Relaxed surfaces of CdAuAgGeTe4 (I-4)

Miller indices refer to the conventional cell with roughly a = 6.4 Å, c = 12.4 Å. A slab's termination, or an adsorbate's site, needn't be the most stable one. Unless it was free, the lattice is the bulk crystal's, which may come from another functional.

A (101) slab (6 Ag, 6 Au, 6 Cd, 6 Ge and 24 Te atoms), relaxed in r2SCAN with the first 26 atoms held:
48
Lattice="7.7478 0 0 -2.5161 11.6088 0 0 0 31.4503" pbc="T T F"
Ag 3.874 5.237 11.463
Ag -1.258 11.042 11.463
Te 0.068 1.846 12.104
Te 2.684 7.65 12.104
Cd 5.132 1.179 12.883
Cd 0 6.983 12.883
Te 3.825 3.605 13.695
Te -1.307 9.41 13.695
Au 1.258 2.925 14.304
Au 3.874 8.729 14.304
Te -0.099 5.151 15.095
Te 2.517 10.956 15.095
Ge 5.132 4.67 15.725
Ge 0 10.475 15.725
Te 1.238 1.096 16.324
Te 3.854 6.901 16.324
Ag 6.39 0.612 17.146
Ag 1.258 6.416 17.146
Te 5.2 3.025 17.787
Te 0.068 8.829 17.787
Cd 2.516 2.358 18.567
Cd 5.132 8.162 18.567
Te 1.209 4.784 19.378
Te 3.825 10.589 19.378
Au 6.39 4.104 19.988
Au 1.258 9.908 19.988
Te 1.671 8.589 7.734
Te 6.624 2.967 7.911
Cd 6.802 0.416 8.83
Au -0.064 7.258 9.046
Au 4.465 1.975 9.253
Te 2.663 4.025 9.251
Te 5.238 9.573 9.382
Ge 2.698 9.222 9.984
Ge 0.253 3.573 10.1
Te -1.221 5.693 10.726
Te 1.379 11.468 10.714
Te 4.89 6.335 20.724
Te 2.496 0.604 20.816
Ge 7.659 0.35 21.331
Ge 2.386 5.758 21.495
Te 0.783 7.851 21.947
Te 6.517 2.5 22.163
Ag 3.824 2.496 22.313
Cd 2.875 9.526 22.343
Ag 5.678 8.26 22.392
Te 2.478 4.438 23.611
Te 5.051 10.565 23.592

A (101) slab (3 Ag, 3 Au, 3 Cd, 3 Ge and 12 Te atoms), relaxed in r2SCAN with the first 12 atoms held:
24
Lattice="6.3666 0 0 -3.1833 7.0636 0 0 0 30.6282" pbc="T T F"
Ge 0 2.76 11.463
Te 4.859 0.679 12.061
Ag 3.183 5.574 12.883
Te 1.472 3.498 13.525
Cd 3.183 1.325 14.304
Te -1.675 6.2 15.116
Au 0 4.14 15.725
Te 4.894 1.988 16.515
Ge 3.183 6.954 17.146
Te 1.675 4.873 17.745
Ag 3.183 2.705 18.567
Te 1.472 0.629 19.208
Te 1.352 6.046 7.233
Ag -0.124 0.735 8.222
Cd 2.75 4.562 9.102
Te 1.714 1.946 9.669
Au 0.794 6.728 9.752
Te -1.335 4.951 10.804
Cd 0.031 5.585 19.984
Te -1.443 3.214 20.714
Au -0.133 0.808 21.422
Ge 2.792 3.671 22.058
Te 1.538 5.938 22.405
Te 1.972 1.596 23.109

A (110) slab (3 Ag, 3 Au, 3 Cd, 3 Ge and 12 Te atoms), relaxed in r2SCAN with the first 8 atoms held:
24
Lattice="7.7478 0 0 -2.5161 7.3278 0 0 0 25.8233" pbc="T T F"
Te 3.923 2.762 11.702
Ag 3.874 0 11.845
Au -1.258 3.664 11.845
Te -1.238 6.385 11.989
Ge 0 0 14.096
Te -0.068 2.638 14.071
Cd 2.616 3.664 14.096
Te 2.715 6.535 14.121
Te -1.51 6.585 6.894
Te 3.842 2.622 7.517
Ag 6.14 4.097 7.931
Au 0.747 7.259 8.003
Cd -2.338 7.26 9.451
Te 0.119 2.832 9.638
Ge 2.63 3.635 9.563
Te 2.633 6.295 9.606
Te -1.1 6.572 16.148
Ag -1.228 3.799 16.357
Au 4.402 0.195 16.52
Te 3.895 2.847 16.495
Cd 7.187 0.334 17.864
Te -0.016 2.965 18.717
Ge 2.555 3.611 18.685
Te 2.399 6.287 18.844

A (001) slab (4 Ag, 4 Au, 4 Cd, 4 Ge and 16 Te atoms), relaxed in r2SCAN with the first 12 atoms held:
32
Lattice="6.3666 0 0 0 12.7332 0 0 0 27.0113" pbc="T T F"
Te 4.894 1.508 11.941
Te 1.472 4.859 11.941
Te 4.894 7.875 11.941
Te 1.472 11.225 11.941
Ag 3.183 0 13.506
Au 0 3.183 13.506
Ag 3.183 6.367 13.506
Au 0 9.55 13.506
Te 1.675 1.711 15.07
Te 4.691 4.656 15.07
Te 1.675 8.077 15.07
Te 4.691 11.022 15.07
Ag 6.09 3.288 8.134
Au 3.299 12.523 8.352
Te 4.6 5.328 8.724
Te 1.424 7.843 8.676
Te 5.231 10.916 8.706
Te 1.495 1.519 8.894
Ge 0.051 6.455 10.323
Cd 3.127 9.446 10.25
Cd 3.333 3.357 10.369
Ge 6.321 12.649 10.391
Ge 3.128 3.269 16.617
Ge 3.242 9.455 16.687
Cd 0.147 12.56 16.654
Cd 6.314 6.473 16.751
Te 4.686 1.694 18.119
Te 2.067 5.028 18.263
Te 4.657 8.107 18.336
Te 1.444 10.605 18.325
Au 2.973 12.604 18.652
Ag 0.086 3.469 18.874

A (211) slab (4 Ag, 4 Au, 4 Cd, 4 Ge and 16 Te atoms), relaxed in r2SCAN with the first 12 atoms held:
32
Lattice="7.7478 0 0 -0.0997 11.8779 0 0 0 25.0398" pbc="T T F"
Au 6.39 5.928 10.672
Te 3.823 6.709 11.146
Cd 5.132 1.684 11.366
Te 2.448 2.624 11.778
Ag 3.774 9.319 12.06
Te 1.178 10.246 12.285
Ge 2.516 5.075 12.755
Te -0.001 5.818 13.032
Au 1.258 0.831 13.449
Te 6.439 1.612 13.924
Cd 7.648 8.465 14.143
Te 4.964 9.405 14.555
Te 2.505 4.171 7.343
Ge 4.39 2.452 7.931
Te 0.915 11.712 8.081
Au 3.556 0.169 8.605
Te 7.379 7.765 8.845
Cd 1.965 6.264 9.096
Ag 1.245 2.424 9.177
Te 6.328 3.445 9.481
Ge -0.019 10.145 9.937
Te 5.181 10.895 10.291
Ag 6.287 4.219 14.927
Te 3.639 5.204 15.106
Ge 5.182 0.015 15.476
Au 2.868 8.557 15.822
Te 2.646 0.513 15.862
Cd 1.922 3.213 16.022
Te 0.584 7.989 16.86
Ag 0.655 10.666 16.938
Te 7.291 3.27 17.487
Te 6.583 0.558 17.739

A (103) slab (6 Ag, 6 Au, 6 Cd, 6 Ge and 24 Te atoms), relaxed in r2SCAN with the first 18 atoms held:
48
Lattice="11.8784 0 0 3.4124 12.2674 0 0 0 24.9241" pbc="T T F"
Ag 12.634 3.094 10.708
Ag 14.34 9.228 10.708
Te 3.366 3.933 11.071
Te 5.072 10.067 11.071
Ge 4.989 1.917 11.585
Ge 6.695 8.05 11.585
Te 7.439 2.763 12.079
Te 9.145 8.897 12.079
Au 9.221 0.739 12.462
Au 10.928 6.873 12.462
Te 11.685 1.793 12.956
Te 13.391 7.926 12.956
Cd 3.282 5.695 13.339
Cd 4.989 11.829 13.339
Te 4.225 0.601 13.741
Te 5.931 6.734 13.741
Ag 7.515 4.518 14.216
Ag 9.221 10.652 14.216
Te 8.829 2.876 7.438
Te 10.243 8.637 7.576
Ag 6.555 1.854 8.193
Te 0.69 1.616 8.26
Ge 10.146 0.895 8.428
Te 2.382 7.563 8.405
Ge 11.809 7.099 8.754
Te 6.686 6.764 9.291
Te 4.829 0.347 9.451
Au 5.504 12.086 9.46
Au 4.147 5.989 9.573
Cd 10.009 10.366 9.804
Cd 8.16 4.441 9.888
Te 12.744 11.492 10.198
Te 10.978 5.249 10.289
Te 11.877 11.413 14.495
Te 10.091 5.443 14.6
Ge 11.849 3.506 15.024
Ge 13.627 9.481 15.099
Au 4.322 2.777 15.346
Au 7 8.454 15.356
Te 4.278 10.096 15.496
Te 2.316 4.439 15.696
Cd 8.513 1.541 16.025
Cd 10.409 7.831 16.242
Ag 0.121 0.096 16.574
Te 6.571 3.358 16.582
Te 8.569 9.784 16.859
Te 10.96 2.409 17.223
Te 12.975 8.262 17.212

A (102) slab (5 Ag, 5 Au, 5 Cd, 5 Ge and 20 Te atoms), relaxed in r2SCAN with the first 8 atoms held:
40
Lattice="6.3666 0 0 0 17.9215 0 0 0 23.5281" pbc="T T F"
Te 1.675 4.449 11.68
Te 1.472 17.881 11.722
Ag 3.183 2.132 11.772
Ge 3.183 6.613 11.772
Te 1.711 8.802 11.84
Au 3.183 11.093 11.772
Te 1.508 13.24 11.848
Cd 3.183 15.574 11.772
Te 1.548 4.39 6.548
Te 1.677 13.126 7.045
Te 1.579 8.96 7.244
Te 1.245 17.769 7.478
Ag 2.743 6.531 7.833
Cd 2.727 2.282 7.945
Ge 2.764 11.055 8.031
Au 2.474 15.452 7.964
Au 1.132 4.442 9.122
Ag 0.217 13.468 9.388
Te 4.761 15.573 9.433
Te 4.8 11.183 9.532
Te 5.01 2.225 9.622
Cd 6.286 8.628 9.611
Ge 6.138 17.81 9.611
Te 4.76 6.276 9.696
Te 4.981 11 13.845
Cd 5.977 4.269 13.852
Te 4.55 6.689 13.992
Ge 6.322 13.272 14.002
Te 5.045 15.596 14.044
Te 4.589 1.643 14.104
Ag 0.276 8.683 14.269
Au 0.681 17.709 14.27
Ge 2.282 1.642 15.276
Cd 2.681 10.678 15.507
Au 2.396 6.182 15.619
Ag 2.802 15.44 15.6
Te 1.254 3.894 16.155
Te 1.376 13.147 16.153
Te 1.55 8.474 16.675
Te 1.599 17.615 16.801

A (121) slab (4 Ag, 4 Au, 4 Cd, 4 Ge and 16 Te atoms), relaxed in r2SCAN with the first 12 atoms held:
32
Lattice="7.7478 0 0 0.0997 11.8779 0 0 0 25.0243" pbc="T T F"
Te 5.3 6.056 10.515
Cd 2.616 5.097 10.881
Te 3.954 10.159 11.085
Ag 1.358 9.341 11.575
Te 2.517 2.43 11.946
Ge 7.748 1.706 12.27
Te 1.309 6.839 12.755
Au 6.49 5.95 12.964
Te 0.168 11.153 13.293
Cd 5.232 10.194 13.658
Te 6.47 3.378 13.862
Ag 3.874 2.559 14.353
Te 3.921 9.148 7.244
Te 3.021 11.859 7.434
Au 2.231 7.322 7.927
Te 1.74 4.793 8.239
Cd 0.625 11.661 9.02
Te 7.813 8.904 9.074
Ag 7.113 4.31 9.389
Ge 5.269 8.559 9.565
Au 3.123 0.747 9.965
Te 6.432 1.677 10.017
Te 5.105 7.516 14.694
Ge 2.554 6.828 15.063
Te 3.943 0.042 15.586
Cd 0.547 2.999 15.941
Au 1.123 10.935 15.874
Te 2.881 4.473 16.191
Ag 6.785 8.544 16.532
Te 1.687 8.454 16.907
Ge 6.13 11.029 17.027
Te 0.115 0.908 17.723

A (112) slab (3 Ag, 3 Au, 3 Cd, 3 Ge and 12 Te atoms), relaxed in r2SCAN with the first 8 atoms held:
24
Lattice="7.7478 0 0 0 9.0037 0 0 0 22.7537" pbc="T T F"
Te 3.854 2.108 10.946
Te 0.068 4.527 10.864
Te 3.825 6.896 10.987
Te 7.649 8.979 11.097
Ge 5.132 0 11.89
Ag 1.258 2.251 11.89
Cd 5.132 4.502 11.89
Au 1.258 6.753 11.89
Te 2.637 0.1 7.244
Te 6.496 6.622 7.19
Te 6.422 2.46 7.263
Te 2.454 4.532 7.324
Au 3.794 2.355 8.142
Ag 3.861 6.805 8.146
Cd 7.735 0.032 8.188
Ge 7.712 4.546 8.221
Te 5.171 0.062 14.568
Te 1.24 2.428 14.69
Te 4.79 4.514 14.747
Te 1.232 6.435 14.667
Cd 2.393 8.918 14.832
Au 6.383 2.442 14.922
Ag 6.34 6.681 15.03
Ge 2.457 4.448 16.099

A (123) slab (5 Ag, 5 Au, 5 Cd, 5 Ge and 20 Te atoms), relaxed in r2SCAN with the first 15 atoms held:
40
Lattice="7.7478 0 0 -2.6158 13.9938 0 0 0 26.005" pbc="T T F"
Te 3.794 4.476 11.02
Au 3.774 13.74 11.325
Te -0.168 2.163 11.733
Ge -0.1 11.568 11.915
Te 1.207 13.838 12.234
Ag 3.774 9.395 12.504
Te 5.131 11.799 12.673
Cd -0.1 7.223 13.094
Te 1.178 9.781 13.377
Au 3.774 5.05 13.683
Te 4.964 7.467 14.09
Ge -0.1 2.878 14.272
Te 1.207 5.148 14.591
Ag 3.774 0.705 14.862
Te 5.131 3.11 15.03
Te 6.949 2.632 7.8
Te 1.916 1.918 7.877
Te 4.061 12.731 8.545
Ag -0.965 13.362 8.546
Ge 5.324 0.904 9.056
Ge 2.569 5.987 9.139
Te -0.084 10.923 9.339
Cd 2.667 10.543 9.465
Au -1.154 8.503 9.644
Te 3.951 8.211 9.945
Ag 6.354 4.133 10.073
Te 0.184 6.372 10.389
Cd 2.505 1.958 10.688
Cd 4.785 12.372 15.519
Te 1.12 1.022 15.684
Au 1.259 10.331 16.159
Ge 5.15 8.324 16.588
Te 2.273 12.805 16.565
Te -1.348 10.583 17.001
Ag 1.339 6.085 17.276
Cd 4.75 4.589 17.438
Au 1.736 2.702 17.548
Te 2.701 8.555 17.512
Te 6.464 6.689 18.114
Te 2.611 4.482 19.16

A (213) slab (5 Ag, 5 Au, 5 Cd, 5 Ge and 20 Te atoms), relaxed in r2SCAN with the first 14 atoms held:
40
Lattice="7.7478 0 0 2.6158 13.9938 0 0 0 25.8416" pbc="T T F"
Ge 5.132 7.73 10.98
Te 7.816 12.368 11.175
Ag 9.006 9.903 11.569
Te 1.209 0.628 11.915
Cd 5.132 12.075 12.159
Te 5.033 2.609 12.566
Au 6.39 0.254 12.748
Te 1.238 4.707 12.979
Ge 2.516 2.426 13.337
Te 5.2 7.064 13.533
Ag 6.39 4.599 13.927
Te 8.957 9.318 14.272
Cd 2.516 6.771 14.516
Te 5.033 11.299 14.923
Te 6.747 11.909 6.976
Te 2.746 13.479 7.838
Te 4.101 1.647 8.252
Au 4.537 11.557 8.532
Te 7.884 3.787 8.572
Ge 8.017 13.464 8.714
Cd 6.944 10.006 8.893
Ag 1.49 1.488 9.227
Te 3.936 6.051 9.368
Cd 5.399 3.608 9.856
Te 7.638 7.754 10.195
Au 1.75 4.884 10.331
Te 3.843 10.05 10.598
Au 6.409 8.771 15.285
Te 9.006 13.418 15.375
Ge 2.526 11.096 15.761
Ag 6.336 13.453 15.765
Te 2.672 1.925 15.954
Cd 7.635 1.761 16.223
Te 6.481 4.219 16.685
Au 3.831 4.18 16.822
Te 2.471 6.335 17.341
Te 6.708 8.297 17.891
Ag 4.035 8.557 17.908
Te 2.311 10.583 18.22
Ge 7.73 5.91 18.495

A (105) slab (5 Ag, 5 Au, 5 Cd, 5 Ge and 20 Te atoms), relaxed in r2SCAN with the first 14 atoms held:
40
Lattice="6.3666 0 0 -3.1833 17.1201 0 0 0 25.8117" pbc="T T F"
Te 1.675 5.651 10.956
Au 0 0.524 11.304
Te -1.711 12.706 11.577
Ge 3.183 7.604 11.89
Te 4.691 2.469 12.216
Ag 0 14.685 12.476
Te 1.711 9.591 12.811
Cd 0 4.645 13.062
Te -1.508 16.852 13.301
Au 3.183 11.725 13.649
Te 4.656 6.787 13.922
Ge 3.183 1.685 14.235
Te 1.508 13.67 14.561
Ag 0 8.766 14.821
Te -1.878 14.212 7.472
Te 5.129 3.728 7.873
Te 1.377 11.785 8.45
Ge 5.783 1.219 8.527
Ag 3.031 9.798 8.805
Cd -0.449 15.97 9.008
Te 1.864 1.465 9.422
Au -0.567 5.732 9.383
Ge 3.165 13.414 9.496
Te 4.832 8.246 9.902
Ag 3.434 3.81 10.006
Te 1.811 15.406 10.575
Cd 0.058 10.602 10.701
Te 1.852 3.726 15.192
Cd 3.271 15.775 15.467
Te -1.597 10.812 15.665
Te 4.852 1.021 16.217
Au 3.751 5.409 16.225
Ge -0.094 12.822 16.581
Ag -0.505 3.595 16.748
Te 1.457 7.199 16.687
Cd 2.207 9.931 17.007
Au -0.05 16.513 17.22
Te -1.716 14.625 17.685
Te -0.775 6.028 18.037
Te 1.295 11.998 18.552

A (114) slab (4 Ag, 4 Au, 4 Cd, 4 Ge and 16 Te atoms), relaxed in r2SCAN with the first 16 atoms held:
32
Lattice="9.0037 0 0 4.5019 10.9922 0 0 0 23.5547" pbc="T T F"
Ag 2.251 3.582 9.807
Au 6.753 3.582 9.807
Te 6.609 6.303 9.811
Te 11.398 6.344 9.782
Te 8.979 10.107 11.025
Ge 4.502 7.234 11.098
Cd 9.004 7.234 11.098
Te 4.527 9.872 11.19
Te 2.108 2.615 12.394
Te 6.896 2.657 12.365
Au 6.753 10.887 12.389
Ag 11.255 10.887 12.389
Te 4.477 6.419 13.608
Cd 4.502 3.547 13.68
Ge 9.004 3.547 13.68
Te 9.029 6.184 13.772
Te 6.926 10.624 7.009
Te 11.071 10.577 7.02
Ag 6.571 8.288 8.099
Au 11.355 8.319 8.156
Te 8.974 3.001 8.433
Ge 4.488 0.183 8.558
Cd 9.012 0.215 8.594
Te 4.53 2.768 8.558
Au 11.215 7.618 14.344
Ag 6.787 7.549 14.413
Te 7.003 10.137 15.027
Te 11.06 10.121 15.064
Cd 9.042 0.316 15.523
Te 8.983 2.984 16.168
Te 4.575 2.716 16.344
Ge 4.5 0.142 16.661

A (116) slab (6 Ag, 6 Au, 6 Cd, 6 Ge and 24 Te atoms), relaxed in r2SCAN with the first 16 atoms held:
48
Lattice="9.0037 0 0 0 14.9051 0 0 0 24.4701" pbc="T T F"
Cd 0 5.335 11.009
Ge 4.502 5.335 11.009
Au 2.251 12.788 11.009
Ag 6.753 12.788 11.009
Te 8.979 8.177 11.435
Te 2.108 0.561 11.485
Te 6.896 0.607 11.464
Te 4.527 7.917 11.556
Ge 0 1.256 12.914
Cd 4.502 1.256 12.914
Ag 2.251 8.709 12.914
Au 6.753 8.709 12.914
Te 4.477 4.097 13.34
Te 2.394 11.433 13.368
Te 6.609 11.387 13.39
Te 0.025 3.838 13.461
Te 0.06 1.503 6.971
Te 1.968 9.049 7.344
Te 6.859 9.075 7.437
Cd 0.604 13.919 7.898
Te 4.652 0.866 8.017
Au 2.269 6.666 8.22
Ge 3.309 13.624 8.206
Ag 6.7 6.599 8.258
Ag 2.09 1.736 8.837
Au 7.346 1.104 8.892
Cd 4.372 9.14 8.986
Ge 8.941 9.389 9.04
Te 2.398 4.505 9.591
Te 6.579 4.395 9.657
Te 4.524 11.92 9.712
Te 8.982 11.919 9.742
Ge 4.497 12.125 14.836
Cd 8.987 11.836 14.944
Au 2.174 4.21 15.035
Ag 6.778 4.39 14.981
Te 8.983 0.031 15.232
Te 2.019 7.116 15.214
Te 6.987 7.234 15.21
Te 4.611 14.718 15.402
Cd 4.476 8.355 15.845
Ag 2.294 1.354 15.881
Au 6.9 1.444 16.065
Ge 0.018 7.873 16.982
Te 4.432 10.869 17.051
Te 0.204 10.478 17.32
Te 5.905 3.416 17.412
Te 3.115 3.457 17.389
